Relaxed crystal structures

Co6OsAl (P-6m2), relaxed in r2SCAN:
{"group": "P-6m2", "cell": {"a": 5.038, "c": 4.103}, "sites": [["Al", "1a", 0, 0, 0], ["Co", "3j", 0.502, 0.498, 0], ["Os", "1d", "1/3", "2/3", 0.5], ["Co", "3k", 0.8318, 0.1682, 0.5]]}
